Relaxed point defects in ZnAl2Te2Se2 (C2)

Each is one defect in a periodic cell, named by the atoms that it adds and removes. Nearby atoms may have rearranged, and its site needn't be the most stable one. Unless it was free, the lattice is the bulk crystal's, which may come from another functional.

One Se vacancy (Al14Se13Te14Zn7, charge +2), relaxed in r2SCAN+rVV10:
48
Lattice="8.3632 5.6256 4.0673 8.3632 -5.6256 4.0673 4.1511 0 -12.1284" pbc="T T T"
Te 6.195 1.591 -8.259
Te 10.31 -4.007 -8.204
Al 12.504 0.024 -8.059
Zn 8.373 0.098 -7.958
Te 10.488 1.687 -7.891
Al 4.088 0.413 -7.408
Se 12.561 -1.373 -6.087
Al 15.282 2.586 -6.055
Al 10.471 -2.535 -6.049
Se 8.367 -1.367 -5.984
Se 16.67 -1.369 -6.013
Te 10.453 1.647 -4.196
Zn 12.498 0.027 -4.025
Al 16.672 -0.05 -3.983
Al 8.368 0.05 -4.013
Te 10.315 -3.99 -3.882
Zn 4.152 0.061 -3.917
Te 6.278 1.609 -3.877
Te 14.626 1.618 -3.804
Al 6.27 -2.586 -2.034
Al 14.62 -2.58 -1.979
Se 4.155 -1.428 -1.961
Se 8.336 -1.36 -2.046
Se 12.541 -1.382 -1.974
Se 16.722 -1.429 -2.026
Al 10.412 3.01 -1.982
Se 8.339 4.214 -2.017
Se 12.536 4.203 -1.909
Te 6.215 1.607 -0.181
Te 10.413 -4.014 -0.115
Te 14.566 1.586 -0.136
Al 4.169 0.012 -0.041
Zn 8.312 0.03 0.017
Al 12.503 -0.004 0.024
Zn 16.624 -0.021 0.016
Te 10.433 1.572 0.179
Se 8.349 4.192 1.869
Se 12.538 -1.413 1.994
Se 4.277 -1.256 2.026
Al 6.222 3.022 1.997
Al 10.437 -2.567 2.061
Se 8.353 -1.37 2.098
Zn 8.325 -5.252 3.419
Te 10.442 1.64 3.834
Zn 12.565 0.021 4.006
Al 16.71 0.006 3.983
Te 10.429 -4.046 4.247
Te 14.659 1.598 4.21

One Se vacancy (Al14Se13Te14Zn7, charge -2), relaxed in r2SCAN+rVV10:
48
Lattice="8.3632 5.6256 4.0673 8.3632 -5.6256 4.0673 4.1511 0 -12.1284" pbc="T T T"
Se 8.023 -1.339 -10.113
Te 10.577 -4.241 -8.166
Al 4.403 -0.424 -8.179
Te 6.229 1.568 -8.197
Zn 8.375 0.08 -8.099
Te 10.486 1.653 -7.922
Zn 12.745 5.164 -7.86
Al 10.53 -2.71 -6.056
Se 12.522 -1.354 -6.083
Al 13.902 3.778 -6.096
Se 8.475 -1.403 -6.023
Se 16.704 -1.363 -6.014
Te 10.455 1.639 -4.15
Al 8.394 0.015 -4.067
Al 16.658 0.104 -4.057
Zn 4.142 0.071 -3.973
Zn 12.626 0.093 -4.014
Te 14.625 1.719 -3.999
Te 10.679 -4.234 -3.931
Te 6.308 1.594 -3.886
Se 8.352 -1.365 -2.07
Se 16.656 -1.343 -2.081
Al 6.259 -2.575 -2.03
Al 14.607 -2.592 -2.006
Se 12.538 -1.356 -1.952
Se 8.356 4.277 -2.008
Se 4.187 -1.353 -1.934
Al 10.431 3.044 -1.942
Se 12.5 4.213 -1.861
Te 10.416 -3.98 -0.155
Te 6.24 1.565 -0.129
Te 14.656 1.619 -0.149
Zn 8.365 0.023 0.04
Al 12.564 0.046 0.019
Zn 16.802 0.069 -0.012
Al 4.131 0.039 0.07
Te 10.463 1.591 0.22
Se 8.344 4.251 1.855
Al 10.457 -2.569 2.046
Se 12.528 -1.322 2.014
Al 6.277 3.07 2.001
Se 8.359 -1.385 2.093
Al 16.682 0.062 4.027
Te 10.36 1.706 4.039
Al 8.414 0.052 4.06
Zn 12.432 0.131 4.103
Te 10.443 -4.003 4.178
Te 14.617 1.657 4.235

One Se vacancy (Al14Se13Te14Zn7, charge +1, atomic moments summing to 0.4 μB), relaxed in r2SCAN+rVV10:
48
Lattice="8.3632 5.6256 4.0673 8.3632 -5.6256 4.0673 4.1511 0 -12.1284" pbc="T T T"
Te 6.215 1.568 -8.347
Te 10.275 -4.016 -8.239
Al 12.515 0.034 -8.054
Zn 8.376 0.179 -7.941
Te 10.531 1.726 -7.875
Al 4.146 0.775 -6.891
Al 10.447 -2.556 -6.051
Se 12.542 -1.371 -6.098
Se 16.675 -1.373 -6.031
Se 8.37 -1.345 -6.012
Al 15.311 2.621 -6.017
Te 10.451 1.638 -4.178
Te 10.32 -4.071 -3.982
Al 16.656 -0.087 -3.971
Zn 4.19 -0.004 -3.973
Al 8.376 0.035 -4.013
Zn 12.49 0.017 -4.029
Te 6.291 1.588 -3.88
Te 14.63 1.609 -3.794
Al 14.541 -2.691 -2.054
Al 6.274 -2.594 -2.039
Se 16.641 -1.467 -2.03
Se 8.343 -1.381 -2.045
Se 12.507 -1.378 -1.99
Al 10.455 3.042 -1.984
Se 8.348 4.203 -2.016
Se 4.164 -1.433 -1.946
Se 12.566 4.164 -1.938
Te 6.195 1.618 -0.192
Te 10.443 -4.029 -0.146
Te 14.563 1.569 -0.129
Al 4.16 0.007 -0.037
Zn 8.286 0.032 -0.01
Al 12.488 -0.006 -0.003
Zn 16.63 -0.036 -0.001
Te 10.413 1.563 0.161
Se 8.346 4.193 1.86
Al 10.413 -2.583 2.028
Se 12.511 -1.412 1.982
Se 4.318 -1.236 2.04
Al 6.223 3.02 1.997
Se 8.343 -1.352 2.096
Zn 8.295 -5.27 3.436
Te 10.463 1.651 3.869
Zn 12.579 0.024 3.991
Al 16.735 0.006 3.968
Te 10.413 -4.05 4.221
Te 14.678 1.588 4.202

One Se vacancy (Al14Se13Te14Zn7, charge -1, atomic moments summing to 0.5 μB), relaxed in r2SCAN+rVV10:
48
Lattice="8.3632 5.6256 4.0673 8.3632 -5.6256 4.0673 4.1511 0 -12.1284" pbc="T T T"
Se 8.121 -1.363 -10.112
Al 4.364 -0.344 -8.238
Te 6.24 1.55 -8.227
Te 10.591 -4.246 -8.138
Zn 8.39 0.063 -8.083
Te 10.47 1.67 -7.909
Zn 12.715 5.251 -7.8
Se 12.544 -1.349 -6.081
Al 14.066 3.609 -6.067
Al 10.532 -2.676 -6.047
Se 8.461 -1.413 -6.021
Se 16.687 -1.345 -6.022
Te 10.431 1.662 -4.172
Al 8.383 0.021 -4.07
Al 16.654 0.112 -4.076
Zn 4.152 0.06 -4.024
Zn 12.577 0.1 -4.019
Te 14.595 1.744 -3.983
Te 10.65 -4.245 -3.949
Te 6.295 1.602 -3.904
Se 8.365 -1.366 -2.079
Se 16.617 -1.325 -2.102
Al 6.275 -2.579 -2.032
Al 14.577 -2.596 -2.024
Se 4.203 -1.357 -1.963
Se 12.512 -1.357 -1.968
Al 10.434 3.043 -1.953
Se 12.517 4.211 -1.953
Se 8.355 4.268 -1.974
Te 10.413 -3.99 -0.141
Te 6.254 1.585 -0.136
Te 14.641 1.601 -0.139
Al 4.181 0.016 0.049
Zn 8.372 0.027 0.029
Al 12.548 0.025 0.026
Zn 16.762 0.04 0.007
Te 10.469 1.598 0.215
Se 8.344 4.252 1.939
Se 12.497 -1.32 2.046
Al 6.264 3.073 2.01
Al 10.435 -2.585 2.059
Se 8.353 -1.369 2.105
Te 10.353 1.736 4.007
Al 16.692 0.048 4.073
Al 8.391 0.065 4.067
Zn 12.456 0.161 4.11
Te 10.461 -4.053 4.205
Te 14.635 1.662 4.245

One Te vacancy (Al14Se14Te13Zn7, charge +2), relaxed in r2SCAN+rVV10:
48
Lattice="8.3632 5.6256 4.0673 8.3632 -5.6256 4.0673 4.1511 0 -12.1284" pbc="T T T"
Se 8.291 -1.343 -10.019
Te 6.232 1.633 -8.342
Te 10.381 -3.985 -8.247
Al 4.175 0.063 -8.025
Al 12.513 0.065 -8.014
Zn 12.001 5.326 -7.976
Zn 8.311 0.115 -7.938
Te 10.438 1.635 -7.882
Se 12.531 -1.392 -6.098
Al 10.44 -2.588 -6.01
Se 8.353 -1.384 -5.978
Se 16.668 -1.386 -6.016
Al 14.601 2.997 -6.044
Se 12.549 4.246 -5.919
Te 10.427 1.628 -4.178
Zn 4.292 0.049 -4.036
Al 8.375 0.032 -4.016
Zn 12.509 0.032 -4.024
Al 16.651 0.021 -4.026
Te 6.32 1.647 -3.902
Te 14.606 1.617 -3.856
Te 10.456 -4.011 -3.824
Al 14.633 -2.585 -2.056
Se 16.714 -1.373 -2.054
Al 6.327 -2.654 -2.047
Se 4.225 -1.429 -1.964
Se 8.367 -1.373 -2.032
Se 12.539 -1.39 -1.964
Al 10.444 3.062 -2.003
Se 12.536 4.263 -2.003
Se 8.354 4.268 -1.94
Te 14.641 1.608 -0.171
Te 6.198 1.669 -0.203
Te 10.448 -4.113 0.034
Al 12.578 0.044 -0.026
Zn 16.734 0.03 0.023
Zn 8.365 0.11 -0.048
Al 4.71 -0.368 0.08
Te 10.494 1.625 0.173
Al 10.395 -2.167 1.645
Se 12.543 -1.34 2.017
Se 8.326 4.211 2.029
Se 8.271 -1.321 2.085
Al 6.222 3.011 2.052
Te 10.425 1.644 3.883
Al 16.672 0.006 4.121
Zn 12.511 0.086 4.116
Te 14.643 1.614 4.242

One Te vacancy (Al14Se14Te13Zn7, charge -2), loosely relaxed in r2SCAN+rVV10:
48
Lattice="8.3632 5.6256 4.0673 8.3632 -5.6256 4.0673 4.1511 0 -12.1284" pbc="T T T"
Te 6.219 1.593 -8.294
Te 10.675 -4.148 -8.179
Zn 8.367 0.025 -8.155
Al 4.137 -0.006 -8.092
Te 10.485 1.58 -7.972
Al 10.496 -2.63 -6.088
Se 8.424 -1.381 -6.055
Se 12.557 -1.371 -6.054
Se 16.697 -1.363 -6.024
Al 14.591 3.087 -5.977
Se 12.46 4.189 -5.931
Te 10.428 1.578 -4.164
Zn 4.111 0.048 -4.067
Al 8.355 -0.016 -4.041
Al 16.86 0.027 -4.043
Zn 12.596 0.067 -4.003
Te 6.29 1.584 -3.93
Te 10.454 -3.994 -3.845
Te 14.75 1.586 -3.847
Al 14.633 -2.587 -2.033
Al 6.105 -2.457 -1.982
Se 8.256 -1.368 -2.043
Se 4.013 -1.275 -2.012
Se 16.7 -1.346 -2.028
Al 10.394 3.033 -1.987
Se 12.48 4.246 -2.038
Se 8.34 4.298 -1.996
Se 12.571 -1.346 -1.942
Al 3.216 0.382 -0.186
Te 6.003 1.369 -0.093
Te 14.552 1.701 -0.099
Te 10.423 -3.966 0.012
Zn 0.73 -0.138 -0.019
Zn 16.668 0.11 0.029
Al 12.519 0.052 0.057
Zn 8.231 -0.058 0.159
Te 10.377 1.554 0.164
Se 3.985 -1.155 1.829
Al 6.227 2.964 1.901
Se 8.251 4.226 1.874
Se 12.7 -1.3 2.024
Se 8.685 -1.514 2.218
Al 10.853 -2.894 2.492
Te 10.42 1.65 3.959
Al 8.42 -0.024 4.056
Zn 12.571 0.117 4.059
Al 16.698 0.072 4.064
Te 14.644 1.724 4.26

One Te vacancy (Al14Se14Te13Zn7, charge +1, atomic moments summing to 0.4 μB), loosely relaxed in r2SCAN+rVV10:
48
Lattice="8.3632 5.6256 4.0673 8.3632 -5.6256 4.0673 4.1511 0 -12.1284" pbc="T T T"
Se 8.262 -1.346 -9.993
Te 6.227 1.64 -8.339
Te 10.387 -3.983 -8.242
Al 4.172 0.067 -8.032
Zn 8.304 0.087 -7.979
Al 12.509 0.08 -8.015
Zn 12.007 5.323 -7.975
Te 10.424 1.636 -7.9
Se 12.521 -1.394 -6.106
Al 10.426 -2.58 -6.015
Se 8.342 -1.376 -5.985
Se 16.658 -1.384 -6.003
Al 14.612 3.02 -6.023
Se 12.53 4.237 -5.913
Te 10.428 1.617 -4.169
Zn 4.274 0.038 -4.002
Al 8.368 0.027 -4.02
Zn 12.509 0.018 -4.026
Al 16.65 0.028 -4.03
Te 6.313 1.645 -3.921
Te 10.458 -3.997 -3.827
Te 14.594 1.601 -3.844
Al 14.629 -2.578 -2.057
Al 6.274 -2.575 -2.02
Se 4.177 -1.402 -1.984
Se 8.366 -1.352 -2.039
Se 12.538 -1.381 -1.951
Se 16.708 -1.358 -2.05
Al 10.461 3.058 -1.999
Se 8.374 4.258 -1.952
Se 12.538 4.281 -2.005
Te 6.123 1.743 -0.214
Zn 8.248 0.175 -0.069
Te 14.649 1.617 -0.128
Te 10.427 -4.109 0.035
Zn 16.735 0.041 0.037
Al 12.583 0.062 -0.013
Al 5.218 -0.694 0.104
Te 10.474 1.604 0.161
Al 10.366 -2.126 1.602
Se 12.525 -1.338 2.013
Al 6.221 3.008 2.026
Se 8.336 4.197 2.042
Se 8.248 -1.284 2.081
Te 10.427 1.654 3.897
Al 16.667 -0.019 4.123
Zn 12.506 0.079 4.121
Te 14.643 1.587 4.22

One Te vacancy (Al14Se14Te13Zn7, charge -1, atomic moments summing to 0.4 μB), loosely relaxed in r2SCAN+rVV10:
48
Lattice="8.3632 5.6256 4.0673 8.3632 -5.6256 4.0673 4.1511 0 -12.1284" pbc="T T T"
Te 6.227 1.6 -8.309
Te 10.679 -4.11 -8.183
Zn 8.361 0.032 -8.152
Al 4.144 0.008 -8.103
Te 10.481 1.582 -7.949
Al 10.499 -2.612 -6.063
Se 8.416 -1.387 -6.055
Se 12.569 -1.373 -6.042
Se 16.723 -1.359 -5.991
Al 14.613 3.049 -5.995
Se 12.539 4.268 -6.021
Te 10.443 1.587 -4.168
Zn 4.138 0.038 -4.088
Al 8.361 -0.005 -4.055
Al 16.859 0.038 -4.019
Zn 12.603 0.069 -3.989
Te 6.291 1.584 -3.927
Te 10.444 -4.005 -3.842
Te 14.751 1.604 -3.832
Se 8.251 -1.372 -2.052
Se 12.486 4.233 -2.06
Al 14.638 -2.591 -2.037
Al 6.122 -2.501 -1.986
Se 4.041 -1.288 -2.017
Se 16.706 -1.348 -2.023
Al 10.396 3.021 -1.985
Se 8.337 4.279 -1.979
Se 12.565 -1.366 -1.944
Al 3.38 0.291 -0.135
Te 5.979 1.462 -0.094
Te 14.522 1.646 -0.092
Te 10.432 -3.975 -0.019
Zn 0.656 0.03 -0.032
Zn 16.661 0.09 0.038
Zn 8.202 -0.039 0.099
Al 12.48 0.006 0.069
Te 10.354 1.541 0.174
Se 4.032 -1.21 1.835
Se 8.326 4.253 1.93
Al 6.262 3.002 1.967
Se 12.62 -1.359 2.055
Se 8.576 -1.49 2.197
Al 10.68 -2.837 2.376
Te 10.434 1.621 3.94
Al 8.41 -0.019 4.08
Zn 12.573 0.089 4.082
Al 16.704 0.056 4.069
Te 14.647 1.693 4.265

One Al vacancy (Al13Se14Te14Zn7, charge -3), relaxed in r2SCAN+rVV10:
48
Lattice="8.3632 5.6256 4.0673 8.3632 -5.6256 4.0673 4.1511 0 -12.1284" pbc="T T T"
Te 10.408 -4.011 -8.166
Te 6.221 1.61 -8.228
Al 4.168 0.014 -8.11
Zn 8.449 0.172 -8.055
Te 10.585 1.521 -7.962
Se 12.493 -1.356 -6.069
Al 14.674 2.978 -6.136
Al 10.511 -2.511 -5.99
Se 8.356 -1.369 -6.014
Se 16.705 -1.324 -6.009
Se 12.578 4.245 -5.998
Te 10.432 1.626 -4.19
Al 8.371 0.026 -4.067
Zn 12.538 -0.039 -4.104
Zn 4.184 0.013 -4.032
Al 16.697 0.028 -4.019
Te 10.428 -4.073 -3.873
Te 6.284 1.6 -3.891
Te 14.632 1.61 -3.861
Se 8.345 -1.338 -2.074
Se 12.519 4.242 -2.051
Al 6.291 -2.58 -1.996
Al 14.59 -2.581 -1.998
Se 4.208 -1.384 -1.969
Se 16.672 -1.383 -2.028
Al 10.441 3.011 -1.997
Se 12.535 -1.341 -1.92
Se 8.362 4.241 -1.944
Te 10.45 -4.07 -0.116
Te 6.245 1.61 -0.133
Te 14.595 1.602 -0.104
Al 4.18 0.028 0.024
Zn 16.693 0.012 0.037
Zn 8.34 -0.036 0.11
Al 12.509 0.026 0.072
Te 10.449 1.627 0.196
Al 10.371 -2.508 2.003
Se 12.526 -1.365 2.021
Se 4.176 -1.324 2.012
Se 8.303 4.248 2.001
Se 8.392 -1.347 2.079
Al 6.208 2.979 2.139
Te 10.294 1.52 3.965
Zn 8.363 -5.587 4.067
Al 16.711 0.017 4.114
Zn 12.432 0.174 4.065
Te 10.469 -4.01 4.177
Te 14.659 1.615 4.237

One Al vacancy (Al13Se14Te14Zn7, charge -2, atomic moments summing to 0.6 μB), loosely relaxed in r2SCAN+rVV10:
48
Lattice="8.3632 5.6256 4.0673 8.3632 -5.6256 4.0673 4.1511 0 -12.1284" pbc="T T T"
Te 10.4 -3.992 -8.18
Te 6.264 1.604 -8.237
Zn 12.511 -5.548 -8.061
Al 4.187 0.018 -8.101
Zn 8.466 0.118 -8.055
Te 10.619 1.545 -7.901
Se 12.488 -1.332 -6.088
Al 14.631 2.995 -6.116
Al 10.518 -2.517 -5.993
Se 8.36 -1.377 -6.012
Se 16.702 -1.34 -5.987
Se 12.556 4.259 -6.009
Te 10.424 1.609 -4.176
Zn 12.527 -0.057 -4.092
Al 8.351 0.021 -4.06
Zn 4.164 0.017 -4.041
Al 16.699 0.042 -4.007
Te 10.451 -4.064 -3.87
Te 6.269 1.601 -3.869
Te 14.614 1.601 -3.88
Se 8.336 -1.352 -2.072
Se 12.529 4.237 -2.051
Al 6.281 -2.591 -2.003
Al 14.6 -2.595 -1.991
Se 4.199 -1.381 -1.965
Se 16.682 -1.386 -2.033
Al 10.439 3.034 -2.003
Se 12.543 -1.36 -1.922
Se 8.349 4.241 -1.944
Te 10.431 -4.058 -0.118
Te 6.259 1.599 -0.116
Te 14.609 1.594 -0.119
Al 4.176 0.036 0.018
Zn 16.715 0.014 0.041
Zn 8.352 -0.049 0.095
Al 12.529 0.015 0.062
Te 10.457 1.605 0.169
Al 10.38 -2.52 2.008
Se 4.165 -1.353 1.991
Se 12.531 -1.37 2.024
Se 8.306 4.269 2.009
Se 8.42 -1.306 2.11
Al 6.231 2.998 2.126
Te 10.267 1.567 3.877
Al 16.693 0.027 4.106
Zn 12.414 0.119 4.076
Te 10.475 -3.996 4.19
Te 14.621 1.626 4.259

One interstitial Se atom (Al14Se15Te14Zn7, charge -2), relaxed in r2SCAN+rVV10:
50
Lattice="8.3632 5.6256 4.0673 8.3632 -5.6256 4.0673 4.1511 0 -12.1284" pbc="T T T"
Se 8.434 -1.436 -10.024
Te 6.277 1.648 -8.291
Te 10.477 -4.082 -8.123
Al 4.189 0.064 -8.054
Zn 8.432 0.112 -8.063
Zn 12.502 5.426 -8.029
Te 10.662 1.467 -7.852
Al 10.217 -2.643 -5.966
Se 8.169 -1.367 -6.047
Se 12.19 -1.432 -6.031
Al 14.683 3.039 -6.039
Se 12.545 4.182 -5.849
Se 17.098 -1.489 -5.693
Te 10.4 1.593 -4.154
Al 8.312 0.012 -4.073
Zn 12.502 -0.015 -4.106
Zn 4.093 0.137 -4.045
Te 14.692 1.426 -3.982
Al 16.857 -0.096 -3.886
Te 6.266 1.619 -3.881
Te 10.407 -4.067 -3.785
Al 6.33 -2.636 -2.074
Se 4.322 -1.373 -2.066
Se 8.393 -1.398 -2.121
Se 12.561 -1.42 -2.079
Al 14.651 -2.611 -2.011
Al 10.415 3.081 -2.017
Se 12.497 4.293 -2.003
Se 16.735 -1.436 -1.893
Se 8.314 4.24 -1.917
Al 12.553 0.01 -0.169
Te 14.637 1.6 -0.213
Zn 8.322 0.025 -0.074
Te 6.202 1.56 -0.123
Te 10.378 -3.925 0.032
Al 4.231 -0.177 0.039
Zn 16.68 -0.007 0.111
Te 2.113 1.227 0.102
Te 10.474 1.567 0.086
Se 12.65 -1.345 1.735
Se 8.296 -1.363 1.941
Se 8.414 4.261 1.88
Al 6.484 2.885 2.133
Al 10.478 -2.366 2.364
Zn 12.299 0.352 3.559
Te 10.34 2.191 3.699
Al 8.664 -0.047 3.989
Al 16.689 0.097 4.07
Te 14.549 1.588 4.188
Se 10.7 -1.154 4.506

One interstitial Se atom (Al14Se15Te14Zn7, charge -1, atomic moments summing to 0.6 μB), relaxed in r2SCAN+rVV10:
50
Lattice="8.3632 5.6256 4.0673 8.3632 -5.6256 4.0673 4.1511 0 -12.1284" pbc="T T T"
Te 6.272 1.637 -8.275
Te 10.42 -4.05 -8.154
Al 4.189 0.048 -8.061
Zn 8.392 0.073 -8.066
Zn 12.488 5.576 -8.002
Te 10.612 1.449 -7.825
Al 14.668 3.036 -6.08
Al 10.192 -2.672 -5.961
Se 12.197 -1.488 -6.024
Se 8.165 -1.382 -6.038
Se 12.555 4.21 -5.914
Se 17.125 -1.491 -5.742
Te 10.395 1.594 -4.171
Al 8.311 0.009 -4.07
Zn 12.491 -0.005 -4.117
Zn 4.104 0.108 -4.042
Te 14.679 1.436 -4.014
Al 16.827 -0.11 -3.912
Te 6.264 1.605 -3.868
Te 10.408 -4.084 -3.782
Al 6.304 -2.623 -2.053
Se 8.374 -1.4 -2.11
Se 12.553 -1.418 -2.09
Al 14.638 -2.617 -1.997
Se 4.274 -1.362 -2.007
Al 10.423 3.069 -2.026
Se 12.506 4.274 -2.013
Se 16.715 -1.425 -1.901
Se 8.327 4.236 -1.891
Al 12.557 0.016 -0.185
Te 14.628 1.612 -0.201
Zn 8.341 0.024 -0.072
Te 6.264 1.613 -0.113
Te 10.401 -3.932 0.02
Al 4.257 -0.058 0.036
Zn 16.667 -0.006 0.123
Te 10.48 1.564 0.084
Se 12.663 -1.382 1.711
Se 8.272 -1.411 1.934
Se 4.247 -1.406 2.04
Se 8.494 4.266 1.995
Al 6.534 2.89 2.174
Al 10.476 -2.347 2.304
Zn 12.471 0.288 3.504
Te 10.34 1.985 3.677
Al 8.497 -0.167 4.018
Al 16.743 0.065 4.114
Te 10.499 -4.224 4.205
Te 14.591 1.581 4.217
Se 10.695 -1.017 4.518

One interstitial Te atom (Al14Se14Te15Zn7, charge -2), loosely relaxed in r2SCAN+rVV10:
50
Lattice="8.3632 5.6256 4.0673 8.3632 -5.6256 4.0673 4.1511 0 -12.1284" pbc="T T T"
Se 8.197 -1.396 -10.132
Te 6.241 1.502 -8.238
Te 10.136 -3.668 -8.113
Al 4.086 0.01 -8.103
Zn 8.415 -0.019 -8.024
Te 10.726 1.192 -7.881
Al 13.054 -0.288 -7.696
Te 15.478 -1.236 -6.49
Al 14.437 3.09 -6.065
Se 12.372 4.309 -6.024
Al 10.093 -2.544 -5.859
Se 8.06 -1.301 -5.873
Se 12.22 -1.53 -5.753
Al 16.495 0.057 -4.268
Te 10.283 1.659 -4.206
Zn 4.085 0.066 -4.045
Zn 12.414 0.123 -3.971
Al 8.215 0.098 -3.943
Te 6.153 1.681 -3.858
Te 10.312 -4.127 -3.803
Te 14.455 1.744 -3.832
Se 16.559 -1.329 -2.181
Al 14.571 -2.615 -2.052
Al 6.263 -2.633 -1.995
Se 4.22 -1.38 -2.005
Se 8.317 -1.378 -2.033
Se 12.481 -1.424 -2.017
Al 10.335 3.032 -2.004
Se 8.245 4.207 -2.049
Se 12.399 4.264 -2.014
Te 10.374 -3.996 -0.192
Zn 16.614 -0.068 -0.068
Te 6.194 1.508 -0.09
Te 14.538 1.553 -0.114
Al 12.507 -0.096 -0.036
Al 4.063 -0.045 0.026
Zn 8.312 -0.075 0.117
Te 10.453 1.471 0.089
Se 8.887 4.087 1.651
Se 12.512 -1.371 1.983
Al 10.476 -2.686 2.053
Al 6.929 2.658 2.128
Se 8.5 -1.411 2.243
Te 10.294 1.899 3.766
Zn 12.4 0.282 3.875
Al 16.691 -0.04 3.996
Te 10.238 -4.272 4.102
Te 14.638 1.594 4.273
Se 14.291 -1.011 6.881
Zn 16.289 -0.059 7.921

One interstitial Te atom (Al14Se14Te15Zn7, charge -1, atomic moments summing to 0.6 μB), loosely relaxed in r2SCAN+rVV10:
50
Lattice="8.3632 5.6256 4.0673 8.3632 -5.6256 4.0673 4.1511 0 -12.1284" pbc="T T T"
Te 6.17 1.467 -8.208
Te 10.24 -3.639 -8.117
Zn 8.27 -0.108 -8.087
Al 4.045 -0.031 -8.092
Al 12.501 -0.15 -7.97
Te 10.425 1.372 -7.908
Te 15.807 -1.402 -6.141
Al 14.41 3.044 -6.062
Se 12.362 4.288 -6.048
Al 10.287 -2.478 -5.883
Se 12.45 -1.419 -5.916
Se 8.186 -1.333 -5.892
Te 10.31 1.62 -4.188
Al 16.596 0.124 -4.083
Zn 4.077 0.061 -4.038
Al 8.224 0.072 -3.959
Zn 12.489 0.147 -3.988
Te 6.167 1.662 -3.867
Te 10.353 -4.067 -3.823
Te 14.509 1.781 -3.797
Se 8.294 -1.415 -2.056
Se 16.617 -1.343 -2.109
Al 6.227 -2.657 -1.984
Al 14.587 -2.607 -2.039
Se 4.186 -1.391 -1.988
Se 12.499 -1.413 -2.035
Al 10.346 3.015 -1.998
Se 8.273 4.218 -2.032
Se 12.402 4.249 -2.003
Te 10.358 -3.995 -0.198
Te 6.204 1.559 -0.132
Te 14.522 1.558 -0.115
Al 12.498 -0.089 -0.03
Al 4.085 -0.016 0.004
Zn 8.298 -0.045 0.014
Zn 16.63 -0.01 -0.027
Te 10.44 1.476 0.108
Se 8.935 4.098 1.746
Se 4.023 -1.441 1.933
Al 10.402 -2.66 2.022
Se 12.451 -1.404 1.982
Se 8.348 -1.439 2.098
Al 6.925 2.708 2.076
Te 10.224 1.656 3.858
Al 16.706 -0.057 4.035
Zn 12.349 0.091 3.983
Te 10.294 -4.175 4.129
Te 14.58 1.506 4.249
Se 14.366 -0.909 6.815
Zn 16.42 0.011 7.963

One interstitial Zn atom (Al14Se14Te14Zn8, charge +2), loosely relaxed in r2SCAN+rVV10:
50
Lattice="8.3632 5.6256 4.0673 8.3632 -5.6256 4.0673 4.1511 0 -12.1284" pbc="T T T"
Te 10.401 -3.993 -8.256
Zn 8.472 -0.051 -8.071
Al 4.074 -0.045 -8.071
Te 6.263 1.464 -8.021
Te 10.447 1.626 -7.883
Se 12.52 -1.274 -6.064
Al 10.452 -2.655 -6.032
Zn 14.606 -2.639 -6.038
Se 8.415 -1.396 -5.995
Se 16.694 -1.273 -6.007
Al 14.609 3.043 -6.034
Se 12.521 4.246 -6
Te 10.408 1.629 -4.182
Al 8.369 0.013 -4.012
Zn 20.736 -0.045 -3.999
Zn 4.165 0.055 -4.04
Zn 12.519 0.133 -3.896
Al 16.666 0.088 -3.927
Te 6.289 1.589 -3.852
Te 10.475 -3.995 -3.829
Te 14.625 1.672 -3.823
Al 6.283 -2.584 -2.02
Se 4.191 -1.389 -1.991
Se 8.366 -1.38 -2.04
Se 16.724 -1.356 -2.008
Al 10.422 3.042 -1.989
Se 8.339 4.246 -1.973
Se 12.514 4.236 -2.019
Al 14.63 -2.508 -1.877
Se 12.53 -1.368 -1.932
Te 10.407 -4.037 -0.152
Te 6.238 1.624 -0.175
Te 14.613 1.63 -0.135
Al 4.269 -0.044 -0.006
Zn 8.369 0.06 -0.014
Al 12.535 0.066 0.031
Zn 16.706 0.072 0.078
Te 10.455 1.63 0.193
Al 10.439 -2.508 1.938
Se 4.183 -1.381 1.988
Se 12.54 -1.37 1.992
Al 6.249 2.972 2.026
Se 8.286 4.232 1.988
Se 8.343 -1.36 2.069
Te 10.436 1.678 3.882
Te 10.437 -4.164 4.007
Al 8.399 0.087 3.987
Zn 12.536 0.136 3.951
Al 16.694 0.009 4.071
Te 14.656 1.624 4.238

One interstitial Al atom (Al15Se14Te14Zn7, charge +3), relaxed in r2SCAN+rVV10:
50
Lattice="8.3632 5.6256 4.0673 8.3632 -5.6256 4.0673 4.1511 0 -12.1284" pbc="T T T"
Te 10.423 -4.012 -8.252
Al 4.074 -0.078 -8.052
Zn 8.567 -0.091 -8.056
Te 6.306 1.446 -7.967
Zn 12.366 5.541 -8.02
Te 10.511 1.608 -7.834
Al 10.481 -2.717 -6.002
Al 14.652 -2.646 -6.008
Se 8.478 -1.409 -5.979
Se 12.601 -1.303 -6.042
Se 16.698 -1.301 -5.979
Al 14.652 3.025 -6.011
Se 12.551 4.212 -5.973
Te 10.458 1.604 -4.165
Zn 4.213 0.026 -4.014
Al 8.423 -0.015 -3.979
Al 16.686 0.082 -3.86
Te 6.337 1.558 -3.862
Te 10.507 -4.003 -3.775
Zn 12.568 0.146 -3.797
Te 14.665 1.683 -3.784
Al 6.32 -2.592 -1.986
Se 4.217 -1.408 -1.959
Se 8.415 -1.406 -2.01
Se 16.794 -1.373 -1.965
Al 10.472 3.031 -1.972
Se 12.572 4.222 -2.001
Se 12.553 -1.401 -1.898
Se 8.376 4.212 -1.947
Al 14.681 -2.475 -1.825
Te 6.273 1.628 -0.177
Te 10.448 -4.075 -0.102
Te 14.653 1.623 -0.099
Al 4.348 -0.079 0.025
Zn 8.408 0.068 -0.021
Al 12.575 0.058 0.047
Zn 16.737 0.057 0.129
Te 10.498 1.623 0.21
Al 10.468 -2.48 1.927
Se 4.234 -1.409 2.015
Se 12.594 -1.401 1.992
Se 8.305 4.218 2.027
Se 8.358 -1.371 2.065
Al 6.3 2.913 2.051
Zn 12.573 0.153 3.879
Te 10.478 1.688 3.888
Te 10.479 -4.177 4.008
Al 8.463 0.08 3.966
Al 16.726 -0.023 4.092
Te 14.69 1.595 4.266
